Relaxed structures: I41/amd YSi2(101) on Pnma TiSi(110)

5 cells of YSi2(101) on 4 of TiSi(110), with [15-1] along [1-12]; the film is strained by +1.0% and −1.5% in the plane and +0.4% along its normal. The learned potential PET-MAD placed the film on the substrate, for up to three pairs of terminations. DFT then relaxed up to 6 Å on each side of the interface, with the rest of the substrate held and the rest of the film rigid, and the same atoms of each slab alone.

The strained slab of I41/amd YSi2(101) alone (80 Si and 40 Y atoms), relaxed in r2SCAN+rVV10:
120
Lattice="9.9762 7.4433 0 -9.9762 7.4433 0 0 0 28" pbc="T T F"
Si -8.511 7.416 6.707
Si -4.521 7.416 6.706
Si -0.53 7.415 6.706
Si 3.461 7.415 6.706
Si 7.451 7.416 6.707
Y -0.53 2.028 7.399
Y -6.516 9.471 7.399
Y -2.525 9.47 7.399
Y 1.465 9.47 7.399
Y 5.456 9.471 7.399
Y -6.516 5.9 8.333
Y -2.525 5.9 8.333
Y 1.465 5.9 8.332
Y 5.456 5.9 8.333
Y -0.53 13.344 8.333
Si -8.511 8.041 8.936
Si -4.52 8.04 8.936
Si -0.53 8.04 8.935
Si 3.46 8.04 8.936
Si 7.451 8.04 8.936
Si -2.526 2.923 9.4
Si 1.465 2.923 9.4
Si -4.52 10.366 9.4
Si -0.53 10.366 9.4
Si 3.46 10.366 9.4
Si -4.521 4.074 9.731
Si -0.53 4.074 9.731
Si 3.461 4.074 9.731
Si -2.525 11.518 9.731
Si 1.465 11.518 9.731
Si -4.521 6.327 10.496
Si -0.53 6.327 10.496
Si 3.46 6.327 10.497
Si 7.451 6.327 10.496
Si 1.465 13.77 10.496
Y -0.53 1.292 11.11
Y -6.515 8.735 11.11
Y -2.525 8.735 11.11
Y 1.466 8.735 11.111
Y 5.456 8.735 11.111
Y -2.525 4.65 12.004
Y 1.465 4.65 12.004
Y 5.456 4.65 12.004
Y -0.53 12.093 12.004
Y 3.46 12.093 12.004
Si -8.51 7.057 12.695
Si -4.52 7.057 12.695
Si -0.529 7.057 12.695
Si 3.461 7.057 12.695
Si 7.452 7.057 12.695
Si -2.525 1.891 13.332
Si 1.466 1.891 13.332
Si -4.52 9.334 13.332
Si -0.53 9.334 13.332
Si 3.461 9.334 13.332
Si -0.528 3.072 13.649
Si 3.462 3.072 13.649
Si -2.524 10.515 13.649
Si 1.467 10.515 13.649
Si 5.457 10.515 13.649
Si -4.522 5.347 14.29
Si -0.531 5.347 14.29
Si 3.459 5.347 14.29
Si -2.527 12.79 14.29
Si 1.464 12.79 14.29
Y -6.515 7.681 14.931
Y -2.524 7.681 14.931
Y 1.466 7.681 14.931
Y 5.457 7.681 14.931
Y 9.447 7.681 14.931
Y -2.525 3.707 15.886
Y 1.465 3.707 15.886
Y -4.52 11.15 15.886
Y -0.53 11.15 15.886
Y 3.46 11.15 15.886
Si -4.518 6.014 16.518
Si -0.528 6.014 16.518
Si 3.463 6.014 16.518
Si 7.453 6.014 16.518
Si 1.467 13.457 16.518
Si -8.511 8.289 17.175
Si -4.52 8.289 17.175
Si -0.53 8.289 17.175
Si 3.461 8.289 17.175
Si 7.451 8.289 17.175
Si -0.528 2.034 17.482
Si -6.514 9.478 17.482
Si -2.524 9.478 17.482
Si 1.467 9.478 17.482
Si 5.458 9.478 17.482
Si -4.524 4.309 18.136
Si -0.533 4.309 18.136
Si 3.457 4.309 18.136
Si -2.529 11.752 18.136
Si 1.462 11.752 18.136
Y -6.517 6.515 18.707
Y -2.527 6.515 18.707
Y 1.464 6.515 18.707
Y 5.454 6.515 18.707
Y -0.532 13.958 18.707
Y -2.527 2.59 19.758
Y 1.464 2.59 19.758
Y -4.522 10.033 19.758
Y -0.532 10.033 19.758
Y 3.459 10.033 19.758
Si -4.522 4.778 20.424
Si -0.532 4.778 20.424
Si 3.459 4.778 20.424
Si -2.527 12.221 20.424
Si 1.463 12.221 20.424
Si -8.513 7.09 20.94
Si -4.522 7.09 20.94
Si -0.532 7.09 20.94
Si 3.459 7.09 20.94
Si 7.449 7.09 20.94
Si -0.533 0.831 21.296
Si -6.519 8.274 21.296
Si -2.528 8.274 21.296
Si 1.462 8.274 21.296
Si 5.453 8.274 21.296

The interface (144 Si, 64 Ti and 40 Y atoms), relaxed in r2SCAN+rVV10:
248
Lattice="9.9762 7.4433 0 -9.9762 7.4433 0 0 0 40.32" pbc="T T F"
Ti -3.042 5.649 6.723
Ti 1.946 5.649 6.723
Ti 6.934 5.649 6.723
Ti 1.946 13.092 6.723
Si -5.536 4.837 6.794
Si -0.548 4.837 6.794
Si 4.44 4.837 6.794
Si -0.548 12.28 6.794
Si -8.194 8.117 7.018
Si -3.206 8.117 7.018
Si 1.782 8.117 7.018
Si 6.77 8.117 7.018
Ti -5.611 7.326 7.672
Ti -0.623 7.326 7.672
Ti 4.365 7.326 7.672
Ti 9.354 7.326 7.672
Ti 0.637 2.788 8.099
Ti -4.351 10.232 8.099
Ti 0.637 10.232 8.099
Ti 5.625 10.232 8.099
Si -1.806 2.088 8.269
Si -6.794 9.532 8.269
Si -1.806 9.532 8.269
Si 3.182 9.532 8.269
Si -4.306 5.229 8.782
Si 0.682 5.229 8.782
Si 5.67 5.229 8.782
Si 0.682 12.672 8.782
Ti -1.872 4.489 9.156
Ti 3.116 4.489 9.156
Ti -1.872 11.932 9.156
Ti 3.116 11.932 9.156
Ti -8.126 7.371 9.601
Ti -3.138 7.371 9.601
Ti 1.85 7.371 9.601
Ti 6.838 7.371 9.601
Si -5.734 6.614 10.064
Si -0.746 6.614 10.064
Si 4.242 6.614 10.064
Si -0.746 14.057 10.064
Si 1.803 2.362 10.297
Si -3.185 9.805 10.297
Si 1.803 9.805 10.297
Si 6.792 9.805 10.297
Ti -0.634 1.622 10.702
Ti -5.622 9.065 10.702
Ti -0.634 9.065 10.702
Ti 4.354 9.065 10.702
Ti -4.353 4.475 11.208
Ti 0.635 4.475 11.208
Ti 5.624 4.475 11.208
Ti 0.635 11.918 11.208
Si -1.774 3.738 11.605
Si 3.214 3.738 11.605
Si -1.774 11.181 11.605
Si 3.214 11.181 11.605
Si -9.254 6.939 11.875
Si -4.266 6.939 11.875
Si 0.722 6.939 11.875
Si 5.71 6.939 11.875
Ti -6.843 6.191 12.292
Ti -1.855 6.191 12.292
Ti 3.133 6.191 12.292
Ti 8.121 6.191 12.292
Ti 1.855 1.627 12.762
Ti -3.133 9.07 12.762
Ti 1.855 9.07 12.762
Ti 6.843 9.07 12.762
Si -0.706 0.878 13.169
Si -5.711 8.322 13.169
Si -0.715 8.315 13.185
Si 4.277 8.318 13.174
Si -3.225 4.089 13.472
Si 1.759 4.089 13.464
Si -3.21 11.542 13.467
Si 1.779 11.532 13.489
Ti -0.652 3.332 13.906
Ti 4.344 3.358 13.86
Ti -0.63 10.788 13.86
Ti 4.343 10.77 13.9
Ti -4.356 6.232 14.359
Ti 0.623 6.216 14.361
Ti 5.621 6.218 14.365
Ti 0.645 13.669 14.364
Si -1.804 5.472 14.744
Si 3.161 5.487 14.74
Si -6.766 5.473 14.758
Si -1.776 12.917 14.752
Si -4.253 8.717 14.991
Si 0.749 8.687 15.031
Si 5.716 8.682 15.049
Si 0.714 1.251 15.052
Ti 3.137 7.936 15.433
Ti 8.126 7.924 15.406
Ti -6.829 7.932 15.464
Ti -1.837 7.912 15.499
Ti 1.865 3.357 15.917
Ti -3.092 10.816 15.936
Ti -3.122 3.357 15.951
Ti 1.89 10.821 16.012
Si -5.67 10.086 16.318
Si -0.65 10.079 16.305
Si 4.281 10.01 16.41
Si -0.736 2.554 16.456
Si -3.199 5.806 16.692
Si 6.851 5.802 16.732
Si 1.853 13.302 16.717
Si 1.802 5.753 16.767
Ti -5.605 5.04 16.936
Ti -0.631 5.059 16.91
Ti 4.399 5.131 16.858
Ti -0.567 12.553 16.945
Ti -4.284 8.052 17.387
Ti 0.766 0.581 17.529
Ti 5.706 7.946 17.511
Ti 0.669 7.983 17.473
Si 3.273 7.228 17.886
Si 8.293 7.312 17.867
Si -6.606 7.162 18.048
Si -1.754 7.094 18.069
Si 0.698 3.145 18.291
Ti -2.001 9.63 18.342
Si 0.586 10.499 18.34
Si 5.683 10.486 18.277
Si -4.338 10.743 18.254
Ti -6.783 9.661 18.526
Ti 3.206 9.69 18.811
Ti -1.85 2.222 18.989
Y -4.069 5.622 19.704
Y 1.704 12.868 19.71
Si -4.339 8.686 19.775
Y -2.34 12.717 19.754
Si -0.275 0.322 19.922
Si 1.958 7.686 19.889
Si -0.407 8.508 19.869
Y 3.932 5.441 19.985
Y -0.079 5.533 19.959
Si 5.813 7.927 20.111
Si 1.939 3.438 20.474
Si 5.831 10.191 20.795
Si -2.242 9.935 20.901
Si 1.626 10.039 20.917
Si -0.15 2.561 21.045
Si -6.025 9.927 21.064
Si 3.716 11.247 21.193
Si -2.093 3.839 21.288
Si -0.278 11.372 21.403
Si -4.142 11.358 21.513
Si -6.194 6.168 21.754
Si -0.23 13.665 21.803
Si 1.869 6.114 21.939
Si -2.162 6.219 21.853
Si 5.859 6.26 21.902
Y 3.779 8.476 22.464
Y 7.8 8.451 22.498
Y -8.141 8.4 22.558
Y -4.147 8.341 22.665
Y -0.157 8.411 22.681
Y -4.181 4.397 23.411
Y 1.809 11.879 23.487
Y 3.805 4.449 23.562
Y -0.187 4.482 23.561
Y -2.16 11.868 23.588
Si -6.168 6.67 24.077
Si -2.178 6.703 24.144
Si -0.19 14.19 24.133
Si 1.854 6.769 24.172
Si 5.795 6.782 24.177
Si 5.812 9.049 24.728
Si -0.166 1.566 24.775
Si -6.155 8.971 24.803
Si -2.167 8.994 24.831
Si 1.828 9.034 24.818
Si -2.167 2.749 25.11
Si 1.823 2.749 25.11
Si -4.163 10.193 25.11
Si -0.172 10.193 25.11
Si 3.818 10.193 25.11
Si -6.161 5.024 25.751
Si -2.17 5.024 25.751
Si 1.82 5.024 25.751
Si 5.811 5.024 25.751
Si -0.175 12.467 25.751
Y -8.154 7.358 26.391
Y -4.163 7.358 26.391
Y -0.173 7.358 26.391
Y 3.818 7.358 26.391
Y 7.808 7.358 26.391
Y -4.164 3.384 27.347
Y -0.174 3.384 27.347
Y 3.817 3.384 27.347
Y -2.169 10.828 27.347
Y 1.822 10.828 27.347
Si -6.159 5.716 27.988
Si -2.168 5.716 27.988
Si 1.822 5.716 27.988
Si 5.813 5.716 27.988
Si -0.173 13.159 27.988
Si -0.173 0.551 28.625
Si -6.159 7.994 28.625
Si -2.169 7.994 28.625
Si 1.822 7.994 28.625
Si 5.812 7.994 28.625
Si -2.167 1.732 28.942
Si 1.823 1.732 28.942
Si -4.163 9.175 28.942
Si -0.172 9.175 28.942
Si 3.818 9.175 28.942
Si -2.169 3.993 29.538
Si 1.821 3.993 29.538
Si -4.165 11.437 29.538
Si -0.174 11.437 29.538
Si 3.816 11.437 29.538
Y -8.156 6.359 30.191
Y -4.165 6.359 30.191
Y -0.175 6.359 30.191
Y 3.816 6.359 30.191
Y 7.806 6.359 30.191
Y -0.177 2.325 31.196
Y -6.162 9.768 31.196
Y -2.172 9.768 31.196
Y 1.819 9.768 31.196
Y 5.809 9.768 31.196
Si -6.16 4.653 31.742
Si -2.17 4.653 31.742
Si 1.82 4.653 31.742
Si 5.811 4.653 31.742
Si -0.175 12.096 31.742
Si -6.16 6.968 32.514
Si -2.17 6.968 32.514
Si 1.82 6.968 32.514
Si 5.811 6.968 32.514
Si -0.175 14.411 32.514
Si -8.154 8.168 32.961
Si -4.163 8.168 32.961
Si -0.173 8.168 32.961
Si 3.818 8.168 32.961
Si 7.808 8.168 32.961
Si -2.175 3.058 33.5
Si 1.816 3.058 33.5
Si -4.17 10.501 33.5
Si -0.179 10.501 33.5
Si 3.811 10.501 33.5
Y -4.17 5.16 33.726
Y -0.179 5.16 33.726
Y 3.811 5.16 33.726
Y -2.175 12.604 33.726
Y 1.816 12.604 33.726

The strained slab of I41/amd YSi2(101) alone (80 Si and 40 Y atoms), relaxed in r2SCAN+rVV10:
120
Lattice="9.9762 7.4433 0 -9.9762 7.4433 0 0 0 26.88" pbc="T T F"
Y -4.071 5.511 6.582
Y -0.081 5.511 6.582
Y 3.91 5.511 6.582
Y -2.075 12.955 6.582
Y 1.915 12.955 6.582
Si -0.08 0.169 6.821
Si -6.066 7.612 6.821
Si -2.075 7.612 6.821
Si 1.915 7.611 6.821
Si 5.906 7.612 6.82
Si -0.081 2.503 7.325
Si -6.066 9.946 7.325
Si -2.076 9.947 7.325
Si 1.915 9.945 7.325
Si 5.905 9.946 7.325
Si -2.077 3.703 7.769
Si 1.914 3.703 7.769
Si -4.071 11.147 7.769
Si -0.08 11.147 7.769
Si 3.909 11.146 7.769
Si -6.066 5.998 8.576
Si -2.076 5.998 8.576
Si 1.914 5.998 8.576
Si 5.905 5.998 8.576
Si -0.081 13.442 8.576
Y -8.061 8.346 9.13
Y -4.071 8.346 9.13
Y -0.08 8.346 9.13
Y 3.91 8.346 9.129
Y 7.901 8.346 9.13
Y -4.072 4.322 10.089
Y -0.081 4.322 10.089
Y 3.909 4.322 10.089
Y -2.076 11.765 10.089
Y 1.914 11.766 10.089
Si -6.066 6.703 10.771
Si -2.075 6.703 10.771
Si 1.915 6.703 10.771
Si 5.906 6.703 10.771
Si -0.08 14.146 10.771
Si -0.079 1.541 11.361
Si -6.065 8.984 11.362
Si -2.075 8.984 11.362
Si 1.916 8.984 11.361
Si 5.906 8.984 11.361
Si -2.075 2.685 11.678
Si 1.916 2.685 11.678
Si -4.07 10.129 11.678
Si -0.079 10.128 11.678
Si 3.911 10.129 11.678
Si -6.068 4.96 12.319
Si -2.078 4.96 12.319
Si 1.913 4.96 12.319
Si 5.903 4.96 12.319
Si -0.082 12.403 12.319
Y -8.061 7.294 12.959
Y -4.07 7.294 12.959
Y -0.08 7.294 12.959
Y 3.911 7.294 12.959
Y 7.901 7.294 12.959
Y -4.071 3.32 13.915
Y -0.081 3.32 13.915
Y 3.91 3.32 13.915
Y -2.076 10.764 13.915
Y 1.914 10.764 13.915
Si -6.066 5.652 14.556
Si -2.076 5.652 14.556
Si 1.915 5.652 14.556
Si 5.905 5.652 14.556
Si -0.08 13.095 14.556
Si -0.081 0.487 15.193
Si -6.066 7.93 15.193
Si -2.076 7.93 15.193
Si 1.914 7.93 15.193
Si 5.905 7.93 15.193
Si -2.075 1.668 15.51
Si 1.916 1.668 15.51
Si -4.07 9.111 15.51
Si -0.079 9.111 15.51
Si 3.911 9.111 15.51
Si -2.077 3.929 16.106
Si 1.914 3.929 16.106
Si -4.072 11.373 16.106
Si -0.081 11.373 16.106
Si 3.909 11.373 16.106
Y -8.063 6.295 16.759
Y -4.073 6.295 16.759
Y -0.082 6.295 16.759
Y 3.908 6.295 16.759
Y 7.899 6.295 16.759
Y -0.084 2.261 17.764
Y -6.07 9.704 17.764
Y -2.079 9.704 17.764
Y 1.911 9.704 17.764
Y 5.902 9.704 17.764
Si -6.068 4.589 18.31
Si -2.077 4.589 18.31
Si 1.913 4.589 18.31
Si 5.904 4.589 18.31
Si -0.082 12.032 18.31
Si -6.068 6.904 19.082
Si -2.077 6.904 19.082
Si 1.913 6.904 19.082
Si 5.904 6.904 19.082
Si -0.082 14.347 19.082
Si -8.061 8.104 19.529
Si -4.071 8.104 19.529
Si -0.08 8.104 19.529
Si 3.91 8.104 19.529
Si 7.901 8.104 19.529
Si -2.082 2.994 20.068
Si 1.908 2.994 20.068
Si -4.077 10.437 20.068
Si -0.087 10.437 20.068
Si 3.904 10.437 20.068
Y -4.077 5.096 20.294
Y -0.087 5.096 20.294
Y 3.904 5.096 20.294
Y -2.082 12.54 20.294
Y 1.908 12.54 20.294

The interface (144 Si, 64 Ti and 40 Y atoms), relaxed in r2SCAN+rVV10:
248
Lattice="9.9762 7.4433 0 -9.9762 7.4433 0 0 0 40.96" pbc="T T F"
Si -8.141 8.054 6.645
Si -3.152 8.054 6.645
Si 1.836 8.054 6.645
Si 6.824 8.054 6.645
Ti -5.627 7.457 7.263
Ti -0.639 7.457 7.263
Ti 4.349 7.457 7.263
Ti 9.337 7.457 7.263
Si -1.855 2.145 7.846
Ti 0.602 2.746 7.763
Si -6.843 9.588 7.846
Si -1.855 9.588 7.846
Si 3.133 9.588 7.846
Ti -4.386 10.189 7.763
Ti 0.602 10.189 7.763
Ti 5.59 10.189 7.763
Si -4.355 5.261 8.116
Si 0.633 5.261 8.116
Si 5.621 5.261 8.116
Si 0.633 12.705 8.116
Ti -1.896 4.509 8.774
Ti 3.092 4.509 8.774
Ti -1.896 11.952 8.774
Ti 3.092 11.952 8.774
Ti -8.123 7.362 9.173
Ti -3.135 7.362 9.173
Ti 1.853 7.362 9.173
Ti 6.841 7.362 9.173
Si -5.708 6.593 9.593
Si -0.72 6.593 9.593
Si 4.268 6.593 9.593
Si -0.72 14.037 9.593
Si -3.172 2.371 9.897
Si 1.816 2.371 9.897
Si -3.172 9.814 9.897
Si 1.816 9.814 9.897
Ti -0.628 1.622 10.271
Ti -5.616 9.065 10.271
Ti -0.628 9.065 10.271
Ti 4.36 9.065 10.271
Ti -4.343 4.509 10.712
Ti 0.646 4.509 10.712
Ti 5.634 4.509 10.712
Ti 0.645 11.952 10.712
Si -1.756 3.751 11.179
Si 3.232 3.751 11.179
Si -1.756 11.195 11.179
Si 3.232 11.195 11.179
Si -9.251 6.955 11.445
Si -4.263 6.955 11.445
Si 0.725 6.955 11.445
Si 5.713 6.955 11.445
Ti -6.847 6.202 11.866
Ti -1.859 6.202 11.866
Ti 3.129 6.202 11.866
Ti 8.117 6.202 11.866
Ti 1.855 1.627 12.317
Ti -3.133 9.07 12.317
Ti 1.855 9.07 12.317
Ti 6.843 9.07 12.317
Si -0.722 0.879 12.735
Si -5.71 8.322 12.735
Si -0.722 8.322 12.735
Si 4.266 8.322 12.735
Si -3.216 4.101 13.013
Si 1.772 4.101 13.013
Si -3.216 11.544 13.013
Si 1.772 11.544 13.013
Ti -0.639 3.353 13.431
Ti 4.349 3.353 13.431
Ti -0.639 10.796 13.431
Ti 4.349 10.796 13.431
Ti -4.352 6.227 13.893
Ti 0.634 6.233 13.884
Ti 5.621 6.232 13.891
Ti 0.627 13.663 13.884
Si -6.76 5.473 14.306
Si -1.782 5.485 14.3
Si 3.211 5.491 14.309
Si -1.786 12.92 14.308
Si 0.737 1.244 14.587
Si -4.261 8.681 14.619
Si 0.723 8.686 14.624
Si 5.707 8.704 14.613
Ti -6.829 7.929 15.033
Ti -1.846 7.935 15.013
Ti 8.123 7.933 15.021
Ti 3.139 7.956 15.035
Ti -3.117 3.393 15.503
Ti 1.871 3.405 15.474
Ti -3.118 10.827 15.502
Ti 1.864 10.822 15.501
Si -0.679 2.613 15.869
Si -0.72 10.032 15.935
Si -5.685 10.066 15.876
Si 4.281 10.069 15.945
Si 1.765 13.284 16.131
Si -3.213 5.883 16.167
Si 1.782 5.898 16.155
Si 6.755 5.886 16.157
Ti -0.62 5.084 16.494
Ti -0.64 12.521 16.541
Ti -5.621 5.094 16.558
Ti 4.348 5.101 16.553
Ti 0.673 0.504 17.039
Ti 5.666 8.032 17.128
Ti -4.36 7.972 17.173
Ti 0.731 8.039 17.167
Si -6.831 7.176 17.502
Si -1.721 7.168 17.504
Si 3.263 7.21 17.533
Si 8.225 7.17 17.525
Si 0.703 2.926 17.797
Si -4.288 10.393 17.794
Si 0.679 10.482 17.818
Si 5.653 10.488 17.854
Ti -1.881 2.25 18.066
Ti -6.832 9.695 18.083
Ti -1.869 9.617 18.265
Ti 3.136 9.772 18.263
Ti -2.983 5.08 18.526
Ti 1.955 5.082 18.516
Ti 6.804 5.113 18.553
Ti 1.741 12.653 18.564
Si 4.333 4.382 19.024
Si -0.497 4.569 18.953
Si -0.8 11.998 19.015
Si -5.631 4.869 19.137
Si 6.746 7.454 19.49
Si -9.508 7.314 19.633
Si -5.766 7.432 19.665
Si 2.163 7.391 19.663
Si 0.175 8.663 19.786
Si -1.883 7.158 19.884
Si 4.534 8.287 19.853
Si -3.746 8.615 19.934
Si -7.7 8.665 20.305
Si -1.435 1.185 20.387
Si -1.963 3.533 20.491
Si 2.44 3.548 20.497
Si -3.522 10.956 20.518
Si 0.822 11.043 20.515
Si 4.475 10.527 20.666
Y 0.36 5.721 21.436
Y -3.797 5.711 21.509
Y 4.396 5.767 21.477
Y -1.593 13.243 21.503
Y -7.521 5.903 21.574
Y -1.596 9.139 22.226
Y 2.317 9.114 22.248
Y -5.555 9.256 22.343
Y 6.342 9.143 22.43
Y 0.41 1.774 22.507
Si -3.556 11.464 22.847
Si -1.644 4.045 22.857
Si 2.4 4.062 22.874
Si 4.272 11.412 22.871
Si 0.382 11.493 22.859
Si -1.639 6.299 23.605
Si 2.35 6.316 23.595
Si 6.377 6.319 23.612
Si 0.401 13.792 23.65
Si -5.599 6.355 23.677
Si 0.34 7.536 23.891
Si 4.353 7.515 23.939
Si -3.588 7.567 23.924
Si 8.379 7.53 23.999
Si -7.587 7.574 24.014
Si 0.381 9.824 24.521
Si -1.634 2.397 24.558
Si 2.42 2.425 24.563
Si -3.58 9.843 24.552
Si 4.339 9.797 24.569
Y -3.611 4.706 25.208
Y 0.379 4.706 25.208
Y 4.37 4.706 25.208
Y -1.616 12.15 25.208
Y 2.375 12.15 25.208
Y 0.378 0.733 26.163
Y -5.607 8.176 26.163
Y -1.617 8.176 26.163
Y 2.374 8.176 26.163
Y 6.364 8.176 26.163
Si -1.616 3.065 26.805
Si 2.374 3.065 26.805
Si -3.612 10.508 26.805
Si 0.379 10.508 26.805
Si 4.369 10.508 26.805
Si -5.607 5.342 27.442
Si -1.617 5.342 27.442
Si 2.374 5.342 27.442
Si 6.364 5.342 27.442
Si 0.378 12.786 27.442
Si -7.601 6.524 27.759
Si -3.611 6.524 27.759
Si 0.38 6.524 27.759
Si 4.37 6.524 27.759
Si 8.361 6.524 27.759
Si -1.618 1.355 28.4
Si -7.604 8.798 28.4
Si -3.614 8.798 28.4
Si 0.377 8.798 28.4
Si 4.367 8.798 28.4
Y -3.611 3.689 29.04
Y 0.379 3.689 29.04
Y 4.37 3.689 29.04
Y -1.616 11.132 29.04
Y 2.375 11.132 29.04
Y -5.61 7.115 29.956
Y -1.62 7.115 29.956
Y 2.371 7.115 29.956
Y 6.361 7.115 29.956
Y 0.376 14.558 29.956
Si -1.617 2.041 30.599
Si 2.373 2.041 30.599
Si -3.612 9.484 30.599
Si 0.378 9.484 30.599
Si 4.369 9.484 30.599
Si -5.608 4.289 31.315
Si -1.617 4.289 31.315
Si 2.373 4.289 31.315
Si -3.612 11.732 31.315
Si 0.378 11.732 31.315
Si -3.612 5.465 31.597
Si 0.379 5.465 31.597
Si 4.369 5.465 31.597
Si -1.617 12.908 31.597
Si 2.374 12.908 31.597
Si -7.606 7.765 32.158
Si -3.615 7.765 32.158
Si 0.375 7.765 32.158
Si 4.366 7.765 32.158
Si 8.356 7.765 32.158
Y 0.376 2.51 32.804
Y -5.61 9.953 32.804
Y -1.619 9.953 32.804
Y 2.371 9.953 32.804
Y 6.362 9.953 32.804
Y -5.612 6.294 33.673
Y -1.621 6.294 33.673
Y 2.369 6.294 33.673
Y 6.36 6.294 33.673
Y 0.374 13.737 33.673
Si -7.607 8.347 34.392
Si -3.617 8.347 34.392
Si 0.374 8.347 34.392
Si 4.364 8.347 34.392
Si 8.355 8.347 34.392

The strained slab of I41/amd YSi2(101) alone (80 Si and 40 Y atoms), relaxed in r2SCAN+rVV10:
120
Lattice="9.9762 7.4433 0 -9.9762 7.4433 0 0 0 28" pbc="T T F"
Si -9.57 7.484 6.726
Si -5.579 7.484 6.726
Si -1.589 7.484 6.727
Si 2.402 7.484 6.727
Si 6.392 7.484 6.726
Si -1.589 1.254 7.03
Si -7.575 8.697 7.03
Si -3.584 8.698 7.03
Si 0.406 8.698 7.03
Si 4.397 8.697 7.03
Si -1.589 3.535 7.59
Si 2.401 3.535 7.59
Si -3.585 10.978 7.59
Si 0.406 10.978 7.59
Si 4.396 10.978 7.59
Y -7.575 5.703 8.279
Y -3.584 5.703 8.279
Y 0.406 5.703 8.279
Y 4.396 5.703 8.279
Y -1.589 13.147 8.279
Y 0.406 1.812 9.321
Y -5.58 9.256 9.321
Y -1.589 9.256 9.321
Y 2.401 9.256 9.321
Y 6.392 9.256 9.321
Si -1.589 3.997 9.89
Si 2.401 3.997 9.89
Si -3.584 11.44 9.89
Si 0.406 11.44 9.89
Si 4.397 11.44 9.89
Si -5.58 6.288 10.474
Si -1.589 6.288 10.474
Si 2.401 6.288 10.474
Si 6.392 6.288 10.474
Si 0.406 13.732 10.474
Si -7.575 7.443 10.807
Si -3.584 7.443 10.807
Si 0.406 7.443 10.807
Si 4.396 7.443 10.807
Si 8.387 7.443 10.807
Si -1.589 2.274 11.476
Si 2.401 2.274 11.476
Si -3.584 9.717 11.476
Si 0.406 9.717 11.476
Si 4.397 9.717 11.476
Y -3.584 4.588 12.11
Y 0.407 4.588 12.11
Y 4.397 4.588 12.11
Y -1.589 12.031 12.11
Y 2.402 12.031 12.11
Y 0.405 0.615 13.066
Y -5.58 8.058 13.066
Y -1.59 8.058 13.066
Y 2.401 8.058 13.066
Y 6.391 8.058 13.066
Si -1.589 2.946 13.707
Si 2.401 2.946 13.707
Si -3.584 10.39 13.707
Si 0.406 10.39 13.707
Si 4.396 10.39 13.707
Si -5.58 5.224 14.344
Si -1.589 5.224 14.344
Si 2.401 5.224 14.344
Si 6.391 5.224 14.344
Si 0.406 12.667 14.344
Si -7.574 6.405 14.661
Si -3.583 6.405 14.661
Si 0.407 6.405 14.661
Si 4.397 6.405 14.661
Si 8.388 6.405 14.661
Si -1.591 1.237 15.302
Si -7.577 8.68 15.302
Si -3.586 8.68 15.302
Si 0.404 8.68 15.302
Si 4.395 8.68 15.302
Y -3.584 3.571 15.942
Y 0.407 3.571 15.942
Y 4.397 3.571 15.942
Y -1.589 11.014 15.942
Y 2.402 11.014 15.942
Y -5.583 6.997 16.858
Y -1.593 6.997 16.858
Y 2.398 6.997 16.858
Y 6.388 6.997 16.858
Y 0.403 14.44 16.858
Si -1.59 1.922 17.501
Si 2.401 1.922 17.501
Si -3.585 9.366 17.501
Si 0.405 9.366 17.501
Si 4.396 9.366 17.501
Si -5.58 4.171 18.218
Si -1.59 4.171 18.218
Si 2.4 4.171 18.218
Si -3.585 11.614 18.218
Si 0.405 11.614 18.218
Si -3.585 5.346 18.499
Si 0.406 5.346 18.499
Si 4.396 5.346 18.499
Si -1.589 12.79 18.499
Si 2.401 12.79 18.499
Si -7.579 7.647 19.06
Si -3.588 7.647 19.06
Si 0.402 7.647 19.06
Si 4.393 7.647 19.06
Si 8.383 7.647 19.06
Y 0.403 2.391 19.707
Y -5.583 9.835 19.707
Y -1.592 9.835 19.707
Y 2.398 9.835 19.707
Y 6.389 9.835 19.707
Y -5.584 6.176 20.576
Y -1.594 6.176 20.576
Y 2.397 6.176 20.576
Y 6.387 6.176 20.576
Y 0.401 13.619 20.576
Si -7.58 8.228 21.295
Si -3.59 8.228 21.295
Si 0.401 8.228 21.295
Si 4.391 8.228 21.295
Si 8.382 8.228 21.295
